Relaxed surfaces of BiAl2Se4 (P4/nnc)

Miller indices refer to the conventional cell with roughly a = 7.9 Å, c = 12.5 Å. A slab's termination, or an adsorbate's site, needn't be the most stable one. Unless it was free, the lattice is the bulk crystal's, which may come from another functional.

A (100) slab (16 Al, 8 Bi and 32 Se atoms), relaxed in r2SCAN:
56
Lattice="7.9135 0 0 0 12.5057 0 0 0 28.9374" pbc="T T F"
Se 4.698 7.747 7.143
Se 7.172 11.012 7.143
Se 4.576 1.635 7.364
Se 7.294 4.618 7.364
Al 5.935 9.379 8.32
Al 5.906 6.297 8.498
Al 5.964 12.461 8.498
Al 5.935 3.126 8.665
Bi 2.012 1.558 8.808
Bi 1.945 4.695 8.808
Se 7.263 7.864 9.768
Se 4.607 10.894 9.768
Se 7.158 1.517 9.947
Se 4.712 4.736 9.947
Se 3.243 7.817 11.145
Se 0.714 10.941 11.145
Se 3.273 1.557 11.236
Se 0.684 4.695 11.236
Bi 5.961 7.813 12.306
Bi 5.909 10.945 12.306
Al 2.045 6.284 12.539
Al 1.978 9.379 12.466
Al 1.911 12.475 12.539
Al 1.978 3.126 12.584
Se 0.671 1.566 13.803
Se 3.286 4.687 13.803
Se 0.681 7.828 13.766
Se 3.276 10.931 13.766
Se 4.628 7.819 15.135
Se 7.242 10.94 15.135
Se 4.638 1.575 15.172
Se 7.232 4.678 15.172
Al 6.002 0.031 16.399
Al 5.868 6.222 16.399
Al 5.935 9.379 16.354
Al 5.935 3.126 16.471
Bi 2.004 1.56 16.631
Bi 1.952 4.692 16.631
Se 7.23 7.81 17.701
Se 4.641 10.948 17.701
Se 7.199 1.564 17.793
Se 4.671 4.688 17.793
Se 3.201 7.77 18.991
Se 0.755 10.989 18.991
Se 3.306 1.611 19.17
Se 0.651 4.642 19.17
Bi 5.968 7.811 20.129
Bi 5.902 10.948 20.129
Al 1.978 9.379 20.272
Al 1.949 0.044 20.44
Al 2.008 6.209 20.44
Al 1.978 3.126 20.618
Se 0.619 7.888 21.574
Se 3.337 10.871 21.574
Se 0.741 1.494 21.795
Se 3.216 4.759 21.795

A (110) slab (16 Al, 8 Bi and 32 Se atoms), relaxed in r2SCAN:
56
Lattice="11.1914 0 0 0 12.5057 0 0 0 25.6514" pbc="T T F"
Bi 0.033 7.819 7.835
Bi 11.158 10.939 7.835
Se 8.512 1.436 8.145
Se 2.679 4.817 8.145
Se 8.557 7.875 8.275
Se 2.634 10.884 8.275
Se 4.613 1.576 9.756
Al 8.338 3.099 9.835
Al 2.853 3.154 9.835
Se 6.578 4.677 9.756
Al 8.337 0.087 10.02
Se 0.956 1.579 9.963
Se 10.235 4.673 9.963
Al 2.854 6.166 10.02
Al 2.858 0.117 10.109
Al 8.334 6.136 10.109
Se 4.594 7.838 10.056
Se 6.597 10.92 10.056
Al 2.817 9.388 10.208
Al 8.374 9.371 10.208
Se 0.957 7.8 10.362
Se 10.234 10.959 10.362
Se 8.338 1.655 11.837
Se 2.854 4.598 11.837
Se 8.391 7.741 11.909
Se 2.801 11.017 11.909
Bi 11.131 1.563 12.682
Bi 0.061 4.689 12.682
Bi 5.535 7.816 12.969
Bi 5.656 10.942 12.969
Se 2.795 1.489 13.743
Se 8.396 4.764 13.743
Se 2.742 7.908 13.814
Se 8.449 10.851 13.814
Se 6.553 1.547 15.29
Se 4.639 4.706 15.29
Al 2.779 3.118 15.443
Al 8.413 3.135 15.443
Al 8.453 6.37 15.543
Al 2.738 12.389 15.543
Se 10.19 1.585 15.595
Se 1.002 4.668 15.595
Al 2.741 6.34 15.631
Al 8.45 12.419 15.631
Se 6.552 7.832 15.688
Se 4.639 10.926 15.688
Al 2.743 9.352 15.816
Al 8.449 9.406 15.816
Se 10.209 7.829 15.895
Se 0.982 10.93 15.895
Se 2.961 1.622 17.376
Se 8.23 4.631 17.376
Se 2.916 7.689 17.507
Se 8.275 11.07 17.507
Bi 5.629 1.566 17.816
Bi 5.562 4.686 17.816

A (211) slab (24 Al, 12 Bi and 48 Se atoms), relaxed in r2SCAN:
84
Lattice="14.7992 0 0 -6.3362 15.54 0 0 0 25.5316" pbc="T T F"
Se 7.415 11.867 7.442
Bi 8.638 14.262 7.829
Se 3.345 10.968 7.859
Se 13.085 2.264 8.026
Se 8.949 2.126 8.43
Al 5.247 12.092 8.656
Bi -3.52 12.781 8.735
Se 4.459 14.349 8.713
Se 0.52 14.042 8.798
Al 2.516 12.895 8.914
Se -2.261 9.014 8.966
Se 8.519 8.522 9.14
Al 11.141 2.961 9.191
Se 10.557 5.251 9.354
Al 8.492 4.244 9.451
Se 6.381 5.151 9.605
Al 7.926 10.753 9.583
Se -2.903 15.125 9.977
Al 13.655 1.582 10.169
Al 10.592 9.189 10.222
Bi 7.627 0.572 10.443
Se 7.866 14.668 10.379
Se 3.025 6.142 10.727
Se 9.906 11.585 10.711
Se -0.899 5.601 10.831
Bi 4.486 8.677 10.837
Se 5.983 11.293 10.792
Al -1.725 7.81 10.954
Se 0.924 2.358 11.146
Al 1.45 0.063 11.328
Se 11.663 2.033 11.431
Bi 7.151 7.129 11.386
Se 2.496 12.344 11.514
Bi 4.053 14.998 11.502
Se -1.499 11.91 11.789
Al 0.942 6.501 11.896
Se 0.311 8.843 12.052
Se 8.358 3.248 12.196
Al -2.106 14.183 12.15
Se 11.107 8.173 12.286
Se 4.329 2.755 12.508
Al 3.741 5.061 12.735
Al 0.491 12.783 12.797
Se -0.098 15.089 13.024
Se 7.924 9.671 13.246
Se -4.126 14.597 13.336
Al 6.337 3.661 13.381
Se 3.921 9.002 13.48
Al 3.29 11.343 13.635
Se 5.731 5.934 13.743
Bi 0.179 2.847 14.029
Se 1.735 5.5 14.018
Se 13.704 0.272 14.101
Bi -2.919 10.716 14.146
Al 9.118 2.242 14.204
Se 3.307 15.487 14.385
Al 5.956 10.034 14.578
Se -1.751 6.551 14.74
Bi -0.255 9.168 14.695
Se 5.13 12.243 14.7
Se 9.125 6.259 14.821
Se 1.207 11.702 14.804
Bi 2.941 1.732 15.089
Se 11.164 3.177 15.152
Al 8.439 8.656 15.31
Al 11.712 0.722 15.363
Se 7.134 2.72 15.555
Al 11.105 7.092 15.949
Se -2.149 12.694 15.927
Al -4.26 13.6 16.081
Se 8.473 12.594 16.177
Al 7.889 14.883 16.341
Se 10.512 9.323 16.392
Al 1.716 4.95 16.618
Se 6.493 8.83 16.565
Se 3.711 3.802 16.734
Se -0.228 3.496 16.819
Bi 7.752 5.064 16.797
Al -1.016 5.753 16.876
Se 1.618 0.178 17.102
Se 12.281 0.041 17.506
Bi 10.393 3.583 17.703
Se 0.886 6.877 17.673
Se 11.615 5.977 18.09
